Relaxed structures from a DFT study of an adlayer of CN on Si-terminated NiSi2(111)

They can include metastable forms and reference structures, such as a clean host or a free molecule. Learned potentials proposed many of the starting structures, and made any amorphous part.

A slab (C9N9Ni36Si72), relaxed in rev-vdW-DF2 with the first 54 atoms held:
126
Lattice="11.5344 0 0 -5.7672 9.9891 0 0 0 27.5" pbc="T T F"
Si 0 2.22 6
Si 3.845 2.22 6
Si 7.69 2.22 6
Si -1.922 5.55 6
Si 1.922 5.55 6
Si 5.767 5.55 6
Si -3.845 8.879 6
Si 0 8.879 6
Si 3.845 8.879 6
Ni 1.922 1.11 6.785
Ni 5.767 1.11 6.785
Ni 9.612 1.11 6.785
Ni 0 4.44 6.785
Ni 3.845 4.44 6.785
Ni 7.69 4.44 6.785
Ni -1.922 7.769 6.785
Ni 1.922 7.769 6.785
Ni 5.767 7.769 6.785
Si 0 0 7.57
Si 3.845 0 7.57
Si 7.69 0 7.57
Si -1.922 3.33 7.57
Si 1.922 3.33 7.57
Si 5.767 3.33 7.57
Si -3.845 6.659 7.57
Si 0 6.659 7.57
Si 3.845 6.659 7.57
Si 1.922 1.11 9.139
Si 5.767 1.11 9.139
Si 9.612 1.11 9.139
Si 0 4.44 9.139
Si 3.845 4.44 9.139
Si 7.69 4.44 9.139
Si -1.922 7.769 9.139
Si 1.922 7.769 9.139
Si 5.767 7.769 9.139
Ni 0 0 9.924
Ni 3.845 0 9.924
Ni 7.69 0 9.924
Ni -1.922 3.33 9.924
Ni 1.922 3.33 9.924
Ni 5.767 3.33 9.924
Ni -3.845 6.659 9.924
Ni 0 6.659 9.924
Ni 3.845 6.659 9.924
Si 0 2.22 10.709
Si 3.845 2.22 10.709
Si 7.69 2.22 10.709
Si -1.922 5.55 10.709
Si 1.922 5.55 10.709
Si 5.767 5.55 10.709
Si -3.845 8.879 10.709
Si 0 8.879 10.709
Si 3.845 8.879 10.709
Si -1.896 3.315 12.296
Si 1.949 3.315 12.296
Si 5.793 3.315 12.296
Si -3.819 6.645 12.296
Si 0.026 6.645 12.297
Si 3.871 6.645 12.296
Si -5.741 9.974 12.297
Si -1.897 9.974 12.296
Si 1.949 9.974 12.296
Ni 0.028 2.205 13.035
Ni 3.873 2.205 13.035
Ni 7.717 2.204 13.034
Ni -1.896 5.534 13.031
Ni 1.95 5.534 13.031
Ni 5.795 5.533 13.035
Ni -3.816 8.863 13.035
Ni 0.028 8.865 13.031
Ni 3.872 8.863 13.035
Si 1.952 1.093 13.796
Si 5.796 1.092 13.795
Si 9.641 1.093 13.796
Si 0.029 4.425 13.798
Si 3.872 4.424 13.795
Si 7.72 4.424 13.795
Si -1.892 7.752 13.799
Si 1.95 7.752 13.798
Si 5.796 7.753 13.796
Si 0.049 2.193 15.51
Si 3.894 2.192 15.507
Si 7.739 2.192 15.507
Si -1.873 5.523 15.51
Si 1.97 5.523 15.509
Si 5.816 5.522 15.507
Si -3.795 8.851 15.51
Si 0.049 8.85 15.51
Si 3.893 8.851 15.51
Ni 1.972 1.082 16.037
Ni 5.816 1.082 16.035
Ni 9.661 1.083 16.037
Ni 0.049 4.415 16.038
Ni 3.893 4.412 16.035
Ni 7.739 4.413 16.035
Ni -1.871 7.74 16.039
Ni 1.968 7.74 16.039
Ni 5.816 7.742 16.037
Si -1.873 3.303 16.908
Si 1.971 3.303 16.908
Si 5.816 3.302 16.904
Si -3.794 6.632 16.909
Si 0.049 6.632 16.944
Si 3.893 6.632 16.908
Si -5.718 9.961 16.91
Si -1.873 9.96 16.909
Si 1.971 9.96 16.908
C -1.888 3.324 18.729
C 1.948 3.323 18.729
C 5.796 3.313 18.725
C -3.802 6.641 18.73
N 0.037 6.639 18.661
C 3.863 6.641 18.729
C -5.737 9.972 18.731
C -1.884 9.963 18.73
C 1.946 9.963 18.729
N 1.922 3.348 19.897
N 5.78 3.322 19.893
N -1.894 3.35 19.897
N -3.797 6.65 19.898
C 0.026 6.643 19.857
N 3.828 6.649 19.897
N -5.753 9.981 19.899
N -1.889 9.953 19.898
N 1.919 9.954 19.897

A slab (C9N9Ni36Si72), relaxed in rev-vdW-DF2 with the first 54 atoms held:
126
Lattice="11.5344 0 0 -5.7672 9.9891 0 0 0 27.5" pbc="T T F"
Si 0 2.22 6
Si 3.845 2.22 6
Si 7.69 2.22 6
Si -1.922 5.55 6
Si 1.922 5.55 6
Si 5.767 5.55 6
Si -3.845 8.879 6
Si 0 8.879 6
Si 3.845 8.879 6
Ni 1.922 1.11 6.785
Ni 5.767 1.11 6.785
Ni 9.612 1.11 6.785
Ni 0 4.44 6.785
Ni 3.845 4.44 6.785
Ni 7.69 4.44 6.785
Ni -1.922 7.769 6.785
Ni 1.922 7.769 6.785
Ni 5.767 7.769 6.785
Si 0 0 7.57
Si 3.845 0 7.57
Si 7.69 0 7.57
Si -1.922 3.33 7.57
Si 1.922 3.33 7.57
Si 5.767 3.33 7.57
Si -3.845 6.659 7.57
Si 0 6.659 7.57
Si 3.845 6.659 7.57
Si 1.922 1.11 9.139
Si 5.767 1.11 9.139
Si 9.612 1.11 9.139
Si 0 4.44 9.139
Si 3.845 4.44 9.139
Si 7.69 4.44 9.139
Si -1.922 7.769 9.139
Si 1.922 7.769 9.139
Si 5.767 7.769 9.139
Ni 0 0 9.924
Ni 3.845 0 9.924
Ni 7.69 0 9.924
Ni -1.922 3.33 9.924
Ni 1.922 3.33 9.924
Ni 5.767 3.33 9.924
Ni -3.845 6.659 9.924
Ni 0 6.659 9.924
Ni 3.845 6.659 9.924
Si 0 2.22 10.709
Si 3.845 2.22 10.709
Si 7.69 2.22 10.709
Si -1.922 5.55 10.709
Si 1.922 5.55 10.709
Si 5.767 5.55 10.709
Si -3.845 8.879 10.709
Si 0 8.879 10.709
Si 3.845 8.879 10.709
Si -1.895 3.311 12.291
Si 1.96 3.305 12.28
Si 5.804 3.332 12.3
Si -3.824 6.65 12.291
Si 0.027 6.65 12.28
Si 3.874 6.64 12.27
Si -5.736 9.957 12.293
Si -1.88 9.978 12.306
Si 1.973 9.964 12.302
Ni 0.033 2.193 13.031
Ni 7.729 2.204 13.038
Ni -1.898 5.535 13.03
Ni 1.945 5.525 12.975
Ni 3.887 2.224 13.052
Ni 5.787 5.563 13.063
Ni 3.898 8.829 13.068
Ni -3.818 8.858 13.058
Ni 0.057 8.856 13.052
Si 1.964 1.101 13.782
Si 5.811 1.095 13.794
Si 9.648 1.069 13.791
Si 0.033 4.42 13.771
Si 3.873 4.447 13.843
Si 7.707 4.432 13.792
Si 1.975 7.727 13.847
Si -1.876 7.752 13.785
Si 5.817 7.754 13.944
Si 1.92 5.486 15.313
Si 0.069 2.198 15.474
Si 3.941 2.243 15.518
Si 7.783 2.207 15.508
Si -1.852 5.526 15.471
Si 5.787 5.572 15.512
Si 3.929 8.787 15.516
Si -3.709 8.892 15.498
Si 0.124 8.851 15.518
Ni 2.027 1.13 16.022
Ni 5.863 1.099 16.036
Ni 9.69 1.051 16.026
Ni 0.047 4.404 16.019
Ni 7.735 4.438 16.025
Ni -1.797 7.753 16.023
Ni 3.858 4.472 16.123
Ni 2.012 7.665 16.127
Ni 5.956 7.81 16.271
Si 0.111 0.098 16.911
Si -1.86 3.301 16.892
Si 1.953 3.32 16.93
Si 5.834 3.325 16.902
Si -3.644 6.606 16.918
Si 0.058 6.595 16.937
Si -1.814 9.987 16.876
Si 2.006 9.95 16.903
Si 3.365 6.316 17.345
C 5.274 7.419 17.915
C 0.125 0.234 18.733
C 9.61 3.266 18.712
C 5.795 3.363 18.726
C -3.525 6.558 18.74
N 4.467 6.957 18.675
C 2.013 9.912 18.727
C -1.89 9.963 18.696
C 1.925 3.309 18.756
C 0.036 6.59 18.764
N 0.125 0.321 19.897
N 9.559 3.24 19.878
N 1.933 3.362 19.923
N 5.757 3.417 19.892
N -3.452 6.524 19.905
N 0.085 6.583 19.932
N -1.938 9.946 19.863
N 2.033 9.864 19.894

A slab (C11N11Ni36Si72), relaxed in rev-vdW-DF2 with the first 54 atoms held:
130
Lattice="11.5344 0 0 -5.7672 9.9891 0 0 0 27.5" pbc="T T F"
Si 0 2.22 6
Si 3.845 2.22 6
Si 7.69 2.22 6
Si -1.922 5.55 6
Si 1.922 5.55 6
Si 5.767 5.55 6
Si -3.845 8.879 6
Si 0 8.879 6
Si 3.845 8.879 6
Ni 1.922 1.11 6.785
Ni 5.767 1.11 6.785
Ni 9.612 1.11 6.785
Ni 0 4.44 6.785
Ni 3.845 4.44 6.785
Ni 7.69 4.44 6.785
Ni -1.922 7.769 6.785
Ni 1.922 7.769 6.785
Ni 5.767 7.769 6.785
Si 0 0 7.57
Si 3.845 0 7.57
Si 7.69 0 7.57
Si -1.922 3.33 7.57
Si 1.922 3.33 7.57
Si 5.767 3.33 7.57
Si -3.845 6.659 7.57
Si 0 6.659 7.57
Si 3.845 6.659 7.57
Si 1.922 1.11 9.139
Si 5.767 1.11 9.139
Si 9.612 1.11 9.139
Si 0 4.44 9.139
Si 3.845 4.44 9.139
Si 7.69 4.44 9.139
Si -1.922 7.769 9.139
Si 1.922 7.769 9.139
Si 5.767 7.769 9.139
Ni 0 0 9.924
Ni 3.845 0 9.924
Ni 7.69 0 9.924
Ni -1.922 3.33 9.924
Ni 1.922 3.33 9.924
Ni 5.767 3.33 9.924
Ni -3.845 6.659 9.924
Ni 0 6.659 9.924
Ni 3.845 6.659 9.924
Si 0 2.22 10.709
Si 3.845 2.22 10.709
Si 7.69 2.22 10.709
Si -1.922 5.55 10.709
Si 1.922 5.55 10.709
Si 5.767 5.55 10.709
Si -3.845 8.879 10.709
Si 0 8.879 10.709
Si 3.845 8.879 10.709
Si 0.027 0.003 12.296
Si -1.901 3.296 12.277
Si 1.955 3.295 12.31
Si 5.791 3.329 12.265
Si 0.028 6.649 12.297
Si -3.794 6.661 12.282
Si 3.864 6.672 12.285
Si -1.89 9.987 12.298
Si 1.923 9.973 12.275
Ni 7.69 2.183 13.009
Ni -1.873 5.517 13.022
Ni 1.96 5.511 13.037
Ni 5.799 5.582 12.969
Ni -3.804 8.88 13.047
Ni 0.001 2.204 13.094
Ni 3.914 2.207 13.092
Ni -0.006 8.876 13.105
Ni 3.868 8.915 13.055
Si 1.953 1.122 13.815
Si 3.926 4.444 13.842
Si 7.707 4.416 13.774
Si 1.952 7.758 13.762
Si 5.792 7.782 13.816
Si 0.03 4.422 13.899
Si -1.916 7.709 13.876
Si 5.828 1.084 14.006
Si 9.592 1.136 13.975
Si 5.88 5.627 15.329
Si 7.696 2.187 15.4
Si -1.877 5.46 15.436
Si 2.046 5.51 15.424
Si -0.018 2.188 15.545
Si 4.024 2.214 15.534
Si -0.033 8.825 15.541
Si -3.811 8.866 15.488
Si 3.859 8.934 15.467
Ni 2.016 1.112 16.045
Ni 7.688 4.387 15.968
Ni 1.941 7.73 15.987
Ni 4.038 4.499 16.116
Ni 5.801 7.824 16.086
Ni 0.166 4.442 16.2
Ni -1.991 7.637 16.153
Ni 9.525 1.122 16.327
Ni 5.877 0.986 16.444
Si 3.866 6.7 16.757
Si 0.049 0.033 16.934
Si 2.166 3.305 16.872
Si 0.045 6.674 16.878
Si -1.959 9.863 16.966
Si 2.039 9.764 17.12
Si -3.948 6.89 17.403
C -0.457 3.972 17.825
N 7.995 4.003 17.826
C 7.139 5.005 17.849
C 5.676 2.067 17.916
Si 8.949 2.576 18.158
Si 5.22 4.644 18.156
C 0.06 0.305 18.749
N 5.37 2.947 18.658
C 2.224 3.336 18.711
N -1.087 3.429 18.671
C 3.928 6.736 18.68
C 0.111 6.843 18.707
C 2.665 8.812 18.665
C -1.944 9.915 18.796
C -4.063 7.528 19.133
N 3.349 7.958 19.158
N 4.546 5.83 19.314
C 8.296 1.797 19.698
N -0.042 0.59 19.877
N 2.298 3.405 19.874
N 0.191 7.015 19.859
N 3.899 0.035 19.956
N -4.21 7.722 20.275
N 7.792 1.138 20.518

A slab (C11N11Ni36Si72), relaxed in rev-vdW-DF2 with the first 54 atoms held:
130
Lattice="11.5344 0 0 -5.7672 9.9891 0 0 0 27.5" pbc="T T F"
Si 0 2.22 6
Si 3.845 2.22 6
Si 7.69 2.22 6
Si -1.922 5.55 6
Si 1.922 5.55 6
Si 5.767 5.55 6
Si -3.845 8.879 6
Si 0 8.879 6
Si 3.845 8.879 6
Ni 1.922 1.11 6.785
Ni 5.767 1.11 6.785
Ni 9.612 1.11 6.785
Ni 0 4.44 6.785
Ni 3.845 4.44 6.785
Ni 7.69 4.44 6.785
Ni -1.922 7.769 6.785
Ni 1.922 7.769 6.785
Ni 5.767 7.769 6.785
Si 0 0 7.57
Si 3.845 0 7.57
Si 7.69 0 7.57
Si -1.922 3.33 7.57
Si 1.922 3.33 7.57
Si 5.767 3.33 7.57
Si -3.845 6.659 7.57
Si 0 6.659 7.57
Si 3.845 6.659 7.57
Si 1.922 1.11 9.139
Si 5.767 1.11 9.139
Si 9.612 1.11 9.139
Si 0 4.44 9.139
Si 3.845 4.44 9.139
Si 7.69 4.44 9.139
Si -1.922 7.769 9.139
Si 1.922 7.769 9.139
Si 5.767 7.769 9.139
Ni 0 0 9.924
Ni 3.845 0 9.924
Ni 7.69 0 9.924
Ni -1.922 3.33 9.924
Ni 1.922 3.33 9.924
Ni 5.767 3.33 9.924
Ni -3.845 6.659 9.924
Ni 0 6.659 9.924
Ni 3.845 6.659 9.924
Si 0 2.22 10.709
Si 3.845 2.22 10.709
Si 7.69 2.22 10.709
Si -1.922 5.55 10.709
Si 1.922 5.55 10.709
Si 5.767 5.55 10.709
Si -3.845 8.879 10.709
Si 0 8.879 10.709
Si 3.845 8.879 10.709
Si 0.027 0.002 12.296
Si -1.901 3.297 12.277
Si 1.955 3.294 12.31
Si 5.791 3.329 12.265
Si 0.029 6.648 12.298
Si -3.794 6.661 12.282
Si 3.864 6.671 12.285
Si -1.89 9.985 12.298
Si 1.923 9.972 12.275
Ni 7.69 2.182 13.01
Ni -1.873 5.517 13.024
Ni 1.961 5.51 13.037
Ni 5.799 5.583 12.97
Ni -3.804 8.879 13.044
Ni 0 2.204 13.089
Ni 3.914 2.205 13.093
Ni -0.005 8.875 13.106
Ni 3.868 8.914 13.054
Si 1.95 1.12 13.817
Si 3.927 4.444 13.842
Si 7.707 4.416 13.774
Si 1.954 7.757 13.763
Si 5.793 7.784 13.828
Si 0.03 4.42 13.9
Si -1.918 7.711 13.878
Si 5.829 1.083 14.007
Si 9.594 1.134 13.978
Si 5.881 5.629 15.33
Si 7.698 2.185 15.4
Si -1.878 5.46 15.439
Si 2.045 5.507 15.425
Si -0.016 2.186 15.543
Si 4.024 2.212 15.534
Si -0.036 8.822 15.542
Si -3.816 8.87 15.489
Si 3.86 8.93 15.467
Ni 2.013 1.113 16.045
Ni 7.688 4.385 15.969
Ni 1.939 7.727 15.988
Ni 4.038 4.498 16.116
Ni 5.801 7.829 16.101
Ni 0.164 4.44 16.201
Ni -1.997 7.637 16.155
Ni 9.53 1.116 16.33
Ni 5.878 0.982 16.445
Si 3.865 6.699 16.758
Si 2.167 3.304 16.874
Si 0.042 6.672 16.878
Si 0.044 0.041 16.971
Si -1.964 9.864 16.965
Si 2.039 9.76 17.118
Si -3.953 6.889 17.415
C -0.454 3.959 17.824
N 7.999 4.004 17.829
C 7.138 5.001 17.848
C 5.678 2.062 17.918
Si 8.946 2.573 18.153
Si 5.221 4.639 18.156
N 0.118 0.248 18.692
N 5.374 2.942 18.66
C 2.226 3.328 18.713
N -1.078 3.407 18.669
C 3.928 6.732 18.681
C 0.106 6.841 18.706
C 2.665 8.807 18.663
C -1.956 9.917 18.796
C -4.037 7.489 19.161
N 3.352 7.956 19.159
N 4.547 5.825 19.314
C 8.307 1.792 19.699
C 0.092 0.467 19.863
N 2.295 3.379 19.877
N 0.185 7.016 19.858
N 3.875 0.037 19.956
N -4.164 7.661 20.309
N 7.826 1.127 20.527

A slab (C11N11Ni36Si72), relaxed in rev-vdW-DF2 with the first 54 atoms held:
130
Lattice="11.5344 0 0 -5.7672 9.9891 0 0 0 27.5" pbc="T T F"
Si 0 2.22 6
Si 3.845 2.22 6
Si 7.69 2.22 6
Si -1.922 5.55 6
Si 1.922 5.55 6
Si 5.767 5.55 6
Si -3.845 8.879 6
Si 0 8.879 6
Si 3.845 8.879 6
Ni 1.922 1.11 6.785
Ni 5.767 1.11 6.785
Ni 9.612 1.11 6.785
Ni 0 4.44 6.785
Ni 3.845 4.44 6.785
Ni 7.69 4.44 6.785
Ni -1.922 7.769 6.785
Ni 1.922 7.769 6.785
Ni 5.767 7.769 6.785
Si 0 0 7.57
Si 3.845 0 7.57
Si 7.69 0 7.57
Si -1.922 3.33 7.57
Si 1.922 3.33 7.57
Si 5.767 3.33 7.57
Si -3.845 6.659 7.57
Si 0 6.659 7.57
Si 3.845 6.659 7.57
Si 1.922 1.11 9.139
Si 5.767 1.11 9.139
Si 9.612 1.11 9.139
Si 0 4.44 9.139
Si 3.845 4.44 9.139
Si 7.69 4.44 9.139
Si -1.922 7.769 9.139
Si 1.922 7.769 9.139
Si 5.767 7.769 9.139
Ni 0 0 9.924
Ni 3.845 0 9.924
Ni 7.69 0 9.924
Ni -1.922 3.33 9.924
Ni 1.922 3.33 9.924
Ni 5.767 3.33 9.924
Ni -3.845 6.659 9.924
Ni 0 6.659 9.924
Ni 3.845 6.659 9.924
Si 0 2.22 10.709
Si 3.845 2.22 10.709
Si 7.69 2.22 10.709
Si -1.922 5.55 10.709
Si 1.922 5.55 10.709
Si 5.767 5.55 10.709
Si -3.845 8.879 10.709
Si 0 8.879 10.709
Si 3.845 8.879 10.709
Si 3.886 0.016 12.28
Si 7.716 0.005 12.306
Si 1.941 3.308 12.299
Si 5.794 3.315 12.292
Si 9.623 3.296 12.293
Si -3.805 6.641 12.273
Si 0.017 6.632 12.304
Si 3.868 6.636 12.289
Si -5.738 9.981 12.282
Ni 0.019 2.19 13.024
Ni -1.905 5.507 13.035
Ni 5.809 5.543 12.991
Ni -3.79 8.888 12.982
Ni 0.017 8.868 13.043
Ni 3.886 8.871 13.045
Ni 3.864 2.226 13.064
Ni 7.708 2.217 13.11
Ni 1.951 5.518 13.072
Si 1.956 7.76 13.739
Si 0.017 4.398 13.847
Si -1.915 7.736 13.83
Si 5.827 7.754 13.814
Si 1.956 1.095 13.868
Si 5.774 1.099 13.893
Si 9.626 1.097 13.902
Si 3.905 4.434 13.896
Si 7.695 4.432 13.957
Si -3.819 8.847 15.336
Si 0.021 2.143 15.437
Si 5.819 5.522 15.358
Si 3.882 2.233 15.52
Si -1.916 5.446 15.452
Si 1.925 5.446 15.528
Si -0.019 8.772 15.475
Si 3.886 8.842 15.477
Si 7.686 2.24 15.589
Ni 1.909 7.695 15.954
Ni 5.784 7.696 16.047
Ni 1.927 1.083 16.131
Ni -0.009 4.327 16.111
Ni -1.939 7.648 16.094
Ni 5.751 0.953 16.164
Ni 9.672 1.055 16.177
Ni 3.931 4.476 16.176
Ni 7.657 4.553 16.302
Si 0.007 6.577 16.886
Si 3.802 6.664 16.858
Si -2.008 9.837 16.932
Si 1.994 9.864 16.898
Si 1.97 3.291 16.987
Si 9.583 3.292 17.035
Si -0.001 0.523 17.517
Si -3.355 6.508 17.537
C 6.265 8.73 17.712
C 5.703 1.766 17.766
Si 5.736 4.325 17.776
N 6.855 7.683 17.91
N 5.698 2.692 18.506
C 0.487 6.596 18.645
C 3.797 7.352 18.557
C 1.729 9.82 18.709
C 9.168 3.109 18.81
C 2.361 3.471 18.768
C -2.108 9.774 18.761
C 0.121 1.182 19.217
C -2.664 6.253 19.21
C 5.819 5.301 19.329
N 3.947 8.068 19.469
N 0.949 6.524 19.716
N 2.772 3.641 19.848
N 1.411 9.857 19.832
N 8.714 2.928 19.871
N -2.301 9.697 19.91
N -2.134 6.094 20.236
N 0.198 1.624 20.295
N 5.968 5.86 20.341

A slab (C11N11Ni36Si72), relaxed in rev-vdW-DF2 with the first 54 atoms held:
130
Lattice="11.5344 0 0 -5.7672 9.9891 0 0 0 27.5" pbc="T T F"
Si 0 2.22 6
Si 3.845 2.22 6
Si 7.69 2.22 6
Si -1.922 5.55 6
Si 1.922 5.55 6
Si 5.767 5.55 6
Si -3.845 8.879 6
Si 0 8.879 6
Si 3.845 8.879 6
Ni 1.922 1.11 6.785
Ni 5.767 1.11 6.785
Ni 9.612 1.11 6.785
Ni 0 4.44 6.785
Ni 3.845 4.44 6.785
Ni 7.69 4.44 6.785
Ni -1.922 7.769 6.785
Ni 1.922 7.769 6.785
Ni 5.767 7.769 6.785
Si 0 0 7.57
Si 3.845 0 7.57
Si 7.69 0 7.57
Si -1.922 3.33 7.57
Si 1.922 3.33 7.57
Si 5.767 3.33 7.57
Si -3.845 6.659 7.57
Si 0 6.659 7.57
Si 3.845 6.659 7.57
Si 1.922 1.11 9.139
Si 5.767 1.11 9.139
Si 9.612 1.11 9.139
Si 0 4.44 9.139
Si 3.845 4.44 9.139
Si 7.69 4.44 9.139
Si -1.922 7.769 9.139
Si 1.922 7.769 9.139
Si 5.767 7.769 9.139
Ni 0 0 9.924
Ni 3.845 0 9.924
Ni 7.69 0 9.924
Ni -1.922 3.33 9.924
Ni 1.922 3.33 9.924
Ni 5.767 3.33 9.924
Ni -3.845 6.659 9.924
Ni 0 6.659 9.924
Ni 3.845 6.659 9.924
Si 0 2.22 10.709
Si 3.845 2.22 10.709
Si 7.69 2.22 10.709
Si -1.922 5.55 10.709
Si 1.922 5.55 10.709
Si 5.767 5.55 10.709
Si -3.845 8.879 10.709
Si 0 8.879 10.709
Si 3.845 8.879 10.709
Si 0.019 0.002 12.297
Si -1.904 3.298 12.271
Si 1.937 3.309 12.304
Si 5.788 3.325 12.264
Si 0.036 6.64 12.295
Si -3.788 6.66 12.282
Si 3.874 6.678 12.291
Si -1.9 9.985 12.306
Si 1.93 9.968 12.284
Ni 7.694 2.184 12.996
Ni -1.867 5.516 13.028
Ni 5.811 5.569 12.97
Ni -3.816 8.878 13.048
Ni -0.006 2.206 13.074
Ni 3.885 2.227 13.062
Ni 1.972 5.527 13.052
Ni -0.004 8.859 13.084
Ni 3.868 8.911 13.085
Si 1.938 1.123 13.816
Si 7.719 4.41 13.787
Si 3.925 4.458 13.847
Si 1.95 7.763 13.794
Si 5.804 1.093 13.902
Si 0.04 4.421 13.899
Si -1.922 7.708 13.866
Si 5.788 7.773 13.855
Si 9.589 1.135 13.987
Si 5.885 5.601 15.302
Si 7.676 2.187 15.378
Si -0.051 2.189 15.519
Si 3.94 2.217 15.476
Si -1.854 5.451 15.453
Si 2.062 5.542 15.475
Si -3.841 8.839 15.486
Si -0.033 8.794 15.515
Si 3.871 8.923 15.55
Ni 1.947 1.089 16.047
Ni 7.692 4.369 15.987
Ni 1.949 7.742 16.028
Ni 3.995 4.507 16.119
Ni -1.992 7.645 16.135
Ni 5.793 7.771 16.142
Ni 5.795 0.988 16.221
Ni 0.199 4.433 16.188
Ni 9.499 1.142 16.335
Si 2.158 3.27 16.913
Si 0.036 6.669 16.899
Si -1.982 9.871 16.913
Si 0.013 0.023 16.966
Si 3.875 6.726 16.967
Si 1.942 9.855 17.026
Si -3.905 6.959 17.468
C 5.789 1.95 17.747
C -0.328 3.881 17.816
N 8.268 4.129 17.845
Si 5.526 4.432 17.753
C 7.34 5.073 17.831
Si 9.034 2.602 18.271
N 5.646 2.832 18.542
N 2.326 3.252 18.638
N -0.881 3.281 18.673
C -0.099 6.692 18.724
N 1.802 9.504 18.709
C -1.89 9.975 18.737
C -0.087 0.19 18.788
C 3.752 6.668 18.804
C -3.952 7.593 19.194
C 2.446 3.216 19.824
N 4.007 0.138 19.887
N 11.273 0.389 19.926
C 8.386 2.223 19.948
N -0.269 6.661 19.879
C 1.739 9.198 19.864
N 3.75 6.551 19.968
N -4.032 7.816 20.336
N 7.909 2.102 21.003

A slab (C11N11Ni36Si72), relaxed in rev-vdW-DF2 with the first 54 atoms held:
130
Lattice="11.5344 0 0 -5.7672 9.9891 0 0 0 27.5" pbc="T T F"
Si 0 2.22 6
Si 3.845 2.22 6
Si 7.69 2.22 6
Si -1.922 5.55 6
Si 1.922 5.55 6
Si 5.767 5.55 6
Si -3.845 8.879 6
Si 0 8.879 6
Si 3.845 8.879 6
Ni 1.922 1.11 6.785
Ni 5.767 1.11 6.785
Ni 9.612 1.11 6.785
Ni 0 4.44 6.785
Ni 3.845 4.44 6.785
Ni 7.69 4.44 6.785
Ni -1.922 7.769 6.785
Ni 1.922 7.769 6.785
Ni 5.767 7.769 6.785
Si 0 0 7.57
Si 3.845 0 7.57
Si 7.69 0 7.57
Si -1.922 3.33 7.57
Si 1.922 3.33 7.57
Si 5.767 3.33 7.57
Si -3.845 6.659 7.57
Si 0 6.659 7.57
Si 3.845 6.659 7.57
Si 1.922 1.11 9.139
Si 5.767 1.11 9.139
Si 9.612 1.11 9.139
Si 0 4.44 9.139
Si 3.845 4.44 9.139
Si 7.69 4.44 9.139
Si -1.922 7.769 9.139
Si 1.922 7.769 9.139
Si 5.767 7.769 9.139
Ni 0 0 9.924
Ni 3.845 0 9.924
Ni 7.69 0 9.924
Ni -1.922 3.33 9.924
Ni 1.922 3.33 9.924
Ni 5.767 3.33 9.924
Ni -3.845 6.659 9.924
Ni 0 6.659 9.924
Ni 3.845 6.659 9.924
Si 0 2.22 10.709
Si 3.845 2.22 10.709
Si 7.69 2.22 10.709
Si -1.922 5.55 10.709
Si 1.922 5.55 10.709
Si 5.767 5.55 10.709
Si -3.845 8.879 10.709
Si 0 8.879 10.709
Si 3.845 8.879 10.709
Si 3.872 0 12.289
Si 1.926 3.309 12.286
Si 5.791 3.334 12.271
Si 9.608 3.289 12.283
Si -3.794 6.637 12.283
Si 0.018 6.608 12.298
Si 3.895 6.652 12.298
Si -5.736 9.985 12.29
Si 1.958 9.983 12.288
Ni 3.862 2.233 13.033
Ni 7.675 2.204 13.034
Ni 1.97 5.519 13.043
Ni 5.832 5.547 13.011
Ni 0.022 8.849 13.019
Ni -3.801 8.876 13.046
Ni -0.007 2.198 13.051
Ni -1.906 5.482 13.08
Ni 3.89 8.896 13.066
Si 1.969 7.754 13.727
Si 1.937 1.123 13.787
Si 5.777 1.087 13.836
Si -1.896 7.712 13.765
Si 5.812 7.759 13.825
Si 9.589 1.133 13.932
Si 0.041 4.403 13.865
Si 3.925 4.445 13.863
Si 7.715 4.384 13.974
Si 3.93 2.237 15.431
Si 7.613 2.196 15.448
Si 5.895 5.558 15.384
Si 0.075 8.767 15.417
Si -0.039 2.166 15.502
Si 2.086 5.518 15.465
Si -3.758 8.83 15.474
Si 3.957 8.88 15.512
Si -1.909 5.372 15.551
Ni 1.967 1.097 16.009
Ni -1.838 7.642 15.99
Ni 2.04 7.727 15.951
Ni 5.744 0.925 16.107
Ni 0.205 4.41 16.128
Ni 4.035 4.505 16.149
Ni 5.886 7.745 16.089
Ni 9.517 1.101 16.217
Ni 7.632 4.335 16.339
Si 0.123 6.664 16.826
Si -1.965 9.836 16.843
Si 0.042 0.006 16.935
Si 2.156 3.28 16.893
Si 3.946 6.697 16.922
Si 1.958 9.844 16.929
Si -3.747 6.611 16.978
C 5.555 1.719 17.7
C -0.47 4.007 17.737
Si 8.798 2.79 17.827
Si 5.718 4.246 17.785
N 5.399 2.615 18.462
N -1.265 3.566 18.496
C 0.3 6.587 18.641
C 0.007 0.202 18.749
C 2.246 3.269 18.72
C -3.195 6.707 18.718
C 3.661 7.182 18.657
C 1.48 9.606 18.679
C -2.194 9.841 18.652
C 5.798 5.2 19.343
C 8.036 2.463 19.468
N 3.529 7.653 19.718
N 0.995 9.466 19.732
N 0.485 6.381 19.776
N -2.718 6.673 19.784
N -2.417 9.896 19.797
N -0.077 0.415 19.894
N 2.364 3.292 19.882
N 5.861 5.725 20.382
N 7.652 2.414 20.567
